Relaxed surfaces of Pt2Si3 (P21/c)

Miller indices refer to the conventional cell with roughly a = 6.7 Å, b = 6.1 Å, c = 15.9 Å, beta = 90.0°. A slab's termination, or an adsorbate's site, needn't be the most stable one. Unless it was free, the lattice is the bulk crystal's, which may come from another functional.

A (10-2) slab with Si10 beyond the crystal's formula (64 Pt and 106 Si atoms), relaxed in r2SCAN:
170
Lattice="6.02 0 0 0 41.557 0 0 0 25.9997" pbc="T T F"
Si 0.07 5.649 7.632
Si 0.055 8.041 7.767
Si 2.422 18.038 8.13
Si 2.464 38.719 8.091
Si 0.545 28.355 8.19
Si 0.486 12.113 8.648
Si 2.567 1.62 8.674
Si 4.118 4.702 8.666
Pt 1.237 9.881 8.72
Si 2.441 22.497 8.815
Si 0.545 32.831 8.778
Pt 1.776 40.972 8.838
Si 3.428 10.705 8.949
Pt 1.722 20.272 8.922
Pt 1.258 30.604 8.927
Si 5.565 0.187 8.998
Pt 4.749 2.458 9.032
Si 2.665 7.899 9.039
Pt 4.327 12.916 9.049
Si 5.126 15.106 8.973
Si 5.172 35.799 9.002
Si 5.516 21.037 9.091
Si 3.846 25.456 9.096
Si 3.487 31.378 9.075
Pt 4.368 33.608 9.119
Si 0.251 18.309 9.249
Pt 4.639 23.263 9.182
Si 0.291 39.024 9.201
Pt 1.955 5.552 9.26
Si 2.081 13.758 9.33
Si 2.722 28.656 9.312
Si 0.984 3.247 9.36
Pt 1.239 16.07 9.434
Si 2.132 34.484 9.392
Pt 1.277 36.786 9.447
Si 0.856 24.136 9.471
Pt 1.72 26.429 9.555
Pt 4.785 8.787 9.67
Si 5.611 6.433 9.837
Pt 4.164 19.063 9.843
Pt 4.202 39.779 9.779
Si 3.59 16.642 9.882
Pt 4.837 29.408 9.89
Si 3.63 37.362 9.872
Si 5.392 26.998 9.989
Si 0.567 10.329 10.986
Pt 1.215 7.977 11.09
Si 0.533 31.069 11.15
Si 2.486 41.457 11.057
Si 3.993 2.849 11.23
Pt 1.765 18.385 11.238
Si 2.45 20.711 11.153
Pt 1.791 39.135 11.194
Si 5.058 13.283 11.272
Pt 1.22 28.751 11.308
Si 5.058 34.033 11.345
Pt 4.784 0.58 11.392
Pt 4.279 11.019 11.367
Si 3.949 23.658 11.415
Pt 4.744 21.396 11.503
Pt 4.26 31.776 11.47
Pt 1.759 3.621 11.643
Si 2.591 5.938 11.591
Pt 1.283 14.052 11.676
Si 0.445 16.369 11.739
Pt 1.284 34.804 11.725
Si 0.462 37.128 11.741
Si 3.427 8.736 11.822
Pt 1.707 24.429 11.815
Si 2.549 26.75 11.853
Si 5.619 39.907 11.917
Si 5.596 19.153 11.974
Si 3.408 29.539 12.017
Pt 4.841 6.605 12.092
Si 2.042 11.76 12.147
Si 0.992 1.35 12.176
Pt 4.194 17.032 12.19
Pt 4.21 37.796 12.175
Si 5.488 4.243 12.342
Si 0.964 22.14 12.301
Pt 4.816 27.402 12.303
Si 2.022 32.526 12.258
Si 3.577 14.675 12.422
Si 5.437 25.065 12.538
Si 3.573 35.448 12.46
Si 0.583 7.861 13.462
Si 2.447 39.035 13.54
Si 2.443 18.251 13.578
Si 3.998 0.4 13.742
Pt 1.204 5.524 13.697
Si 5.056 10.786 13.699
Si 0.532 28.683 13.658
Pt 1.826 15.894 13.809
Si 5.028 31.576 13.823
Pt 1.81 36.687 13.824
Si 3.978 21.166 13.853
Pt 1.179 26.321 13.907
Si 2.612 3.387 13.983
Si 0.424 13.773 14.026
Si 3.471 6.176 14.146
Si 0.401 34.576 14.083
Pt 4.313 8.497 14.185
Si 2.593 24.189 14.178
Si 5.575 16.557 14.26
Pt 4.737 18.874 14.324
Si 5.558 37.355 14.259
Pt 4.736 39.679 14.275
Si 3.429 26.988 14.409
Pt 4.261 29.305 14.357
Pt 1.76 1.15 14.529
Pt 1.276 11.53 14.497
Si 2.071 9.268 14.585
Pt 1.741 21.907 14.633
Pt 1.236 32.345 14.608
Pt 4.8 4.175 14.692
Si 0.962 19.643 14.727
Si 0.962 40.45 14.654
Si 3.57 12.215 14.847
Pt 4.255 14.54 14.762
Si 2.027 30.077 14.77
Pt 4.229 35.348 14.805
Si 5.487 1.857 14.85
Pt 4.805 24.949 14.91
Si 3.535 33.025 14.943
Si 5.453 22.597 15.014
Si 0.628 5.928 16.011
Pt 1.183 3.517 16.11
Si 2.43 16.284 16.117
Si 2.39 37.121 16.127
Pt 1.856 13.863 16.157
Si 0.409 26.493 16.163
Pt 1.818 34.704 16.221
Pt 1.235 24.139 16.329
Pt 4.3 6.497 16.445
Si 5.164 8.79 16.528
Pt 4.781 16.856 16.566
Si 5.036 29.679 16.64
Pt 4.743 37.697 16.553
Si 3.888 39.999 16.607
Si 3.298 4.27 16.687
Si 3.939 19.168 16.669
Pt 4.065 27.374 16.739
Pt 1.381 9.663 16.818
Si 5.769 14.617 16.751
Si 5.729 35.459 16.798
Si 2.533 1.548 16.924
Si 2.174 7.47 16.904
Si 0.504 11.889 16.909
Pt 1.652 40.875 16.881
Si 0.894 17.82 17.027
Pt 1.693 20.01 16.95
Si 3.355 25.027 16.96
Pt 1.271 30.468 16.967
Si 0.455 32.739 17.001
Si 0.848 38.684 16.997
Pt 4.762 2.322 17.072
Pt 4.298 12.654 17.077
Si 2.592 22.221 17.05
Si 5.475 0.095 17.222
Si 3.579 10.428 17.184
Pt 4.244 33.511 17.162
Pt 4.783 23.045 17.28
Si 1.902 28.224 17.334
Si 3.453 31.306 17.326
Si 5.534 20.813 17.352
Si 5.475 4.571 17.809
Si 3.598 14.888 17.869
Si 3.556 35.764 17.909
Si 5.965 24.885 18.233
Si 5.95 27.277 18.368

A (10-2) slab with Si6 beyond the crystal's formula (32 Pt and 54 Si atoms), relaxed in r2SCAN:
86
Lattice="6.02 0 0 0 20.7785 0 0 0 25.9997" pbc="T T F"
Si 0.04 5.626 7.748
Si 0.026 8.019 7.832
Si 2.441 17.992 8.112
Pt 1.221 9.863 8.746
Si 0.475 12.095 8.664
Si 2.541 1.661 8.765
Si 4.082 4.713 8.773
Pt 1.756 20.231 8.891
Si 3.408 10.69 8.989
Si 5.133 15.077 8.987
Si 5.548 0.217 9.071
Pt 4.726 2.477 9.145
Si 2.646 7.899 9.119
Pt 4.319 12.894 9.069
Si 0.271 18.285 9.232
Si 2.075 13.731 9.344
Pt 1.926 5.568 9.379
Pt 1.247 16.045 9.441
Si 0.957 3.267 9.484
Pt 4.771 8.776 9.739
Pt 4.183 19.036 9.825
Si 5.582 6.435 9.949
Si 3.601 16.623 9.885
Si 0.562 10.313 11.017
Si 2.469 20.7 11.118
Pt 1.201 7.964 11.172
Pt 1.779 18.374 11.223
Si 3.973 2.855 11.347
Si 5.05 13.278 11.289
Pt 4.272 11.022 11.393
Pt 4.768 0.589 11.474
Si 2.587 5.94 11.701
Pt 1.276 14.047 11.688
Si 0.45 16.364 11.741
Pt 1.741 3.622 11.773
Si 3.411 8.733 11.887
Si 5.61 19.135 11.959
Pt 4.83 6.582 12.219
Si 2.03 11.757 12.176
Pt 4.199 17.026 12.191
Si 0.979 1.347 12.274
Si 5.477 4.243 12.448
Si 3.571 14.674 12.435
Si 0.543 7.905 13.552
Si 2.449 18.252 13.565
Si 5.041 10.801 13.726
Si 3.99 0.39 13.823
Pt 1.19 5.565 13.781
Pt 1.821 15.899 13.809
Si 0.41 13.791 14.041
Si 2.609 3.414 14.113
Pt 4.279 8.525 14.227
Si 3.433 6.207 14.299
Si 5.57 16.562 14.259
Pt 4.744 18.879 14.312
Pt 1.252 11.558 14.526
Pt 1.748 1.125 14.607
Si 2.047 9.292 14.652
Si 0.97 19.647 14.71
Pt 4.819 4.183 14.828
Pt 4.241 14.552 14.777
Si 3.551 12.226 14.882
Si 5.459 1.834 14.982
Si 0.438 5.712 16.051
Si 2.419 16.303 16.115
Pt 1.837 13.89 16.175
Pt 1.249 3.371 16.261
Si 5.063 8.88 16.516
Pt 4.094 6.579 16.621
Pt 4.773 16.881 16.559
Si 3.945 19.195 16.655
Si 5.749 14.641 16.768
Si 3.374 4.248 16.881
Pt 1.294 9.67 16.855
Si 0.472 11.93 16.928
Pt 1.701 20.032 16.931
Si 2.612 1.457 17.011
Si 0.887 17.849 17.012
Pt 4.264 12.695 17.108
Si 1.938 7.435 17.227
Si 3.479 10.486 17.235
Si 5.545 0.052 17.336
Pt 4.799 2.284 17.254
Si 3.579 14.934 17.888
Si 5.994 4.128 18.168
Si 5.98 6.521 18.251

A (10-2) slab with Si12 beyond the crystal's formula (64 Pt and 108 Si atoms), relaxed in r2SCAN:
172
Lattice="6.02 0 0 0 41.557 0 0 0 26.6829" pbc="T T F"
Si 4.879 3.81 7.161
Si 0.189 5.58 7.987
Si 0.106 7.974 8.159
Si 2.476 38.743 8.424
Si 2.424 18.006 8.466
Si 0.548 28.388 8.453
Si 0.484 12.063 9.003
Si 2.6 1.615 9.055
Si 4.017 4.836 9.121
Pt 1.247 9.837 9.095
Si 2.436 22.477 9.1
Si 0.548 32.853 9.111
Pt 1.722 20.25 9.241
Pt 1.255 30.622 9.242
Pt 1.802 40.983 9.221
Pt 4.813 2.453 9.277
Si 3.439 10.654 9.345
Si 5.129 15.061 9.334
Si 3.845 25.443 9.343
Si 5.18 35.813 9.347
Si 5.601 0.204 9.374
Pt 4.329 12.873 9.43
Si 5.511 21.017 9.384
Pt 4.635 23.249 9.443
Si 3.488 31.39 9.394
Si 2.663 7.897 9.493
Pt 4.37 33.623 9.457
Si 0.305 39.036 9.545
Si 0.252 18.282 9.573
Si 2.715 28.663 9.597
Si 2.076 13.718 9.696
Si 0.851 24.125 9.726
Si 2.137 34.501 9.733
Si 1.031 3.251 9.75
Pt 1.835 5.589 9.764
Pt 1.242 16.038 9.777
Pt 1.722 26.429 9.805
Pt 1.283 36.799 9.791
Pt 4.816 8.696 10.062
Pt 4.216 39.791 10.123
Si 3.592 16.614 10.221
Pt 4.165 19.037 10.16
Si 5.393 26.998 10.228
Pt 4.832 29.408 10.179
Si 3.633 37.376 10.206
Si 5.485 6.304 10.302
Si 0.574 10.305 11.368
Si 4.004 2.903 11.525
Pt 1.222 7.975 11.517
Si 2.452 20.693 11.466
Si 0.526 31.074 11.467
Pt 1.797 39.153 11.542
Si 2.495 41.472 11.451
Si 5.062 13.264 11.643
Pt 1.767 18.366 11.559
Pt 1.215 28.753 11.6
Pt 4.795 0.62 11.725
Pt 4.287 10.99 11.734
Si 3.946 23.638 11.676
Si 5.056 34.032 11.686
Pt 4.745 21.383 11.801
Pt 4.254 31.776 11.791
Pt 1.763 3.635 12.039
Pt 1.286 14.039 12.043
Si 2.583 5.966 12.084
Si 0.447 16.355 12.081
Pt 1.704 24.405 12.052
Si 2.557 26.738 12.074
Pt 1.283 34.799 12.07
Si 0.472 37.137 12.086
Si 3.435 8.735 12.239
Si 5.599 19.143 12.289
Si 3.401 29.536 12.304
Si 5.618 39.927 12.256
Si 0.997 1.367 12.542
Si 2.043 11.747 12.523
Pt 4.196 17.024 12.526
Pt 4.815 27.407 12.547
Pt 4.215 37.802 12.509
Pt 4.837 6.639 12.578
Si 0.964 22.132 12.599
Si 2.019 32.515 12.597
Si 5.48 4.263 12.737
Si 3.578 14.666 12.782
Si 5.429 25.052 12.797
Si 3.572 35.455 12.798
Si 0.591 7.874 13.885
Si 2.442 18.26 13.901
Si 0.54 28.662 13.946
Si 2.448 39.028 13.884
Si 4.001 0.411 14.086
Pt 1.205 5.519 14.136
Si 5.056 10.793 14.084
Pt 1.183 26.286 14.105
Si 5.023 31.559 14.141
Pt 1.824 15.902 14.157
Si 3.977 21.179 14.159
Pt 1.805 36.681 14.174
Si 2.619 3.39 14.379
Si 0.421 13.783 14.394
Si 2.585 24.191 14.444
Si 0.402 34.556 14.426
Si 3.463 6.188 14.609
Pt 4.316 8.521 14.631
Si 5.573 16.57 14.602
Pt 4.734 18.887 14.639
Si 3.437 26.96 14.599
Pt 4.257 29.291 14.644
Si 5.548 37.346 14.597
Pt 4.737 39.684 14.612
Pt 1.766 1.15 14.892
Pt 1.275 11.543 14.881
Pt 1.733 21.935 14.949
Si 2.074 9.288 15.007
Si 0.958 19.661 15.04
Pt 1.225 32.306 14.957
Si 0.964 40.451 14.997
Pt 4.805 4.172 15.083
Pt 4.253 14.56 15.124
Pt 4.223 35.329 15.141
Si 5.494 1.852 15.216
Si 3.568 12.233 15.217
Pt 4.798 24.951 15.166
Si 2.016 30.023 15.158
Si 3.525 33.011 15.232
Si 5.446 22.621 15.315
Si 0.535 26.622 16.381
Pt 1.188 3.518 16.504
Si 0.627 5.928 16.455
Pt 1.855 13.889 16.523
Si 2.428 16.312 16.462
Si 2.387 37.107 16.477
Pt 1.204 24.229 16.621
Pt 1.804 34.692 16.56
Pt 4.298 6.497 16.878
Pt 4.778 16.887 16.906
Pt 4.185 27.337 16.919
Si 4.989 29.675 16.932
Pt 4.737 37.684 16.892
Si 3.883 39.982 16.95
Si 5.169 8.801 16.957
Si 3.944 19.208 16.987
Si 3.305 4.263 17.085
Si 5.768 14.644 17.11
Si 5.715 35.447 17.138
Pt 1.385 9.677 17.24
Si 3.357 25.029 17.19
Pt 1.65 40.86 17.226
Si 2.532 1.536 17.288
Si 2.175 7.482 17.34
Si 0.509 11.909 17.299
Si 0.891 17.865 17.349
Pt 1.691 20.053 17.253
Si 2.581 22.272 17.338
Si 0.419 32.722 17.309
Si 0.84 38.67 17.336
Pt 4.765 2.304 17.441
Pt 4.298 12.675 17.442
Pt 1.207 30.472 17.406
Pt 4.218 33.499 17.462
Si 5.472 0.073 17.571
Si 3.584 10.449 17.583
Pt 4.773 23.089 17.588
Si 2.003 28.09 17.562
Si 3.42 31.311 17.628
Si 5.536 20.863 17.68
Si 5.472 4.537 18.23
Si 3.596 14.92 18.217
Si 3.544 35.74 18.259
Si 5.914 24.951 18.524
Si 5.831 27.345 18.696
Si 1.141 29.116 19.522

A (10-2) slab with Si14 beyond the crystal's formula (64 Pt and 110 Si atoms), relaxed in r2SCAN:
174
Lattice="12.04 0 0 0 20.7785 0 0 0 25.9997" pbc="T T F"
Si 0.045 5.624 7.744
Si 6.064 5.637 7.748
Si 0.028 8.008 7.847
Si 6.042 8.029 7.835
Si 3.009 16.022 7.753
Si 2.937 18.41 7.869
Si 8.48 18.01 8.058
Si 2.577 1.662 8.711
Si 0.425 12.059 8.671
Si 6.469 12.112 8.686
Si 8.585 1.68 8.758
Si 4.086 4.733 8.777
Si 10.114 4.709 8.78
Pt 1.222 9.849 8.753
Pt 7.225 9.873 8.756
Si 5.016 15.139 8.769
Pt 1.758 20.231 8.806
Pt 7.814 20.247 8.855
Si 5.624 0.306 9.043
Si 3.406 10.688 9.019
Si 9.415 10.679 9.002
Si 11.055 15.072 9.018
Si 11.568 0.184 9.066
Pt 4.745 2.513 9.139
Pt 10.768 2.47 9.14
Si 2.65 7.895 9.128
Si 8.662 7.911 9.116
Pt 4.294 12.911 9.098
Pt 10.302 12.882 9.096
Si 0.336 18.251 9.147
Si 6.311 18.322 9.211
Si 8.062 13.747 9.35
Pt 1.927 5.568 9.38
Pt 7.956 5.578 9.376
Si 2.034 13.638 9.448
Pt 1.167 15.943 9.426
Pt 7.17 16.059 9.413
Si 0.985 3.251 9.466
Si 6.996 3.283 9.477
Pt 4.769 8.778 9.749
Pt 10.786 8.776 9.744
Pt 10.225 19.014 9.81
Pt 4.229 19.183 9.766
Si 11.601 6.428 9.949
Si 9.535 16.634 9.878
Si 5.594 6.442 9.952
Si 3.49 16.82 9.961
Si 0.566 10.31 11.031
Si 6.578 10.326 11.028
Si 2.446 20.724 11.066
Si 8.49 20.686 11.097
Pt 1.193 7.962 11.174
Pt 7.223 7.975 11.171
Pt 1.815 18.375 11.187
Pt 7.793 18.355 11.206
Si 3.983 2.864 11.341
Si 10.002 2.861 11.335
Si 5.047 13.27 11.292
Si 11.069 13.268 11.317
Pt 4.27 11.003 11.425
Pt 10.291 11.014 11.408
Pt 4.763 0.6 11.471
Pt 10.785 0.595 11.451
Si 2.59 5.942 11.7
Si 8.606 5.949 11.701
Pt 1.271 14.022 11.743
Pt 7.289 14.054 11.699
Si 6.435 16.345 11.714
Si 0.451 16.36 11.729
Pt 1.745 3.629 11.761
Pt 7.77 3.63 11.768
Si 3.406 8.718 11.893
Si 9.432 8.732 11.899
Si 5.602 19.119 11.942
Si 11.647 19.123 11.912
Si 6.998 1.347 12.248
Pt 4.833 6.581 12.221
Pt 10.849 6.583 12.223
Si 2.032 11.742 12.21
Si 8.055 11.761 12.194
Pt 4.196 16.991 12.226
Pt 10.217 17.015 12.189
Si 0.974 1.354 12.257
Si 11.5 4.247 12.445
Si 9.592 14.675 12.43
Si 5.482 4.245 12.452
Si 3.555 14.641 12.453
Si 6.558 7.903 13.547
Si 8.485 18.285 13.546
Si 0.54 7.9 13.555
Si 2.448 18.251 13.57
Si 11.066 10.793 13.743
Si 3.985 0.387 13.806
Si 10.008 0.405 13.79
Pt 1.191 5.564 13.777
Pt 7.207 5.567 13.779
Si 5.042 10.8 13.751
Pt 1.823 15.911 13.811
Pt 7.845 15.935 13.773
Si 2.608 3.415 14.1
Si 8.634 3.429 14.107
Si 0.393 13.803 14.088
Si 6.438 13.807 14.057
Pt 4.27 8.518 14.232
Pt 10.295 8.518 14.239
Si 3.434 6.198 14.299
Si 9.45 6.205 14.3
Si 5.605 16.581 14.285
Si 11.589 16.566 14.27
Pt 4.751 18.872 14.3
Pt 10.769 18.904 14.257
Pt 7.277 11.547 14.529
Pt 1.255 11.553 14.549
Pt 1.749 1.133 14.592
Pt 7.77 1.144 14.574
Si 2.038 9.286 14.665
Si 8.057 9.284 14.659
Si 0.971 19.658 14.683
Si 6.993 19.655 14.708
Pt 4.817 4.172 14.829
Pt 10.847 4.185 14.826
Pt 4.247 14.571 14.793
Pt 10.225 14.551 14.813
Si 3.55 12.24 14.902
Si 9.594 12.202 14.933
Si 5.462 1.821 14.972
Si 11.474 1.838 14.969
Si 6.446 5.705 16.048
Si 8.55 16.106 16.039
Si 0.439 5.719 16.05
Si 2.505 16.292 16.122
Pt 7.811 13.743 16.234
Pt 1.815 13.912 16.189
Pt 1.254 3.371 16.256
Pt 7.271 3.37 16.25
Si 5.044 8.864 16.523
Si 11.055 8.896 16.534
Pt 4.084 6.569 16.624
Pt 10.113 6.579 16.619
Pt 4.87 16.867 16.587
Pt 10.873 16.983 16.573
Si 3.978 19.179 16.65
Si 10.006 19.288 16.551
Si 5.729 14.603 16.788
Si 3.378 4.236 16.884
Si 9.39 4.252 16.872
Pt 7.295 9.634 16.861
Pt 1.272 9.678 16.86
Si 0.472 11.963 16.934
Si 11.704 14.675 16.853
Pt 1.738 20.043 16.903
Pt 7.746 20.014 16.901
Si 2.625 1.469 16.998
Si 8.634 1.459 16.981
Si 6.416 11.841 16.957
Si 0.985 17.853 16.982
Pt 4.226 12.679 17.144
Pt 4.815 2.274 17.244
Pt 10.818 2.298 17.246
Si 1.926 7.438 17.22
Si 7.954 7.415 17.222
Si 3.455 10.467 17.242
Pt 10.282 12.695 17.194
Si 7.024 17.787 17.231
Si 5.571 0.036 17.314
Si 11.615 0.088 17.329
Si 9.463 10.485 17.288
Si 3.56 14.916 17.942
Si 9.103 14.515 18.131
Si 5.998 4.118 18.165
Si 12.012 4.139 18.153
Si 9.031 16.904 18.247
Si 5.976 6.511 18.251
Si 11.995 6.524 18.255
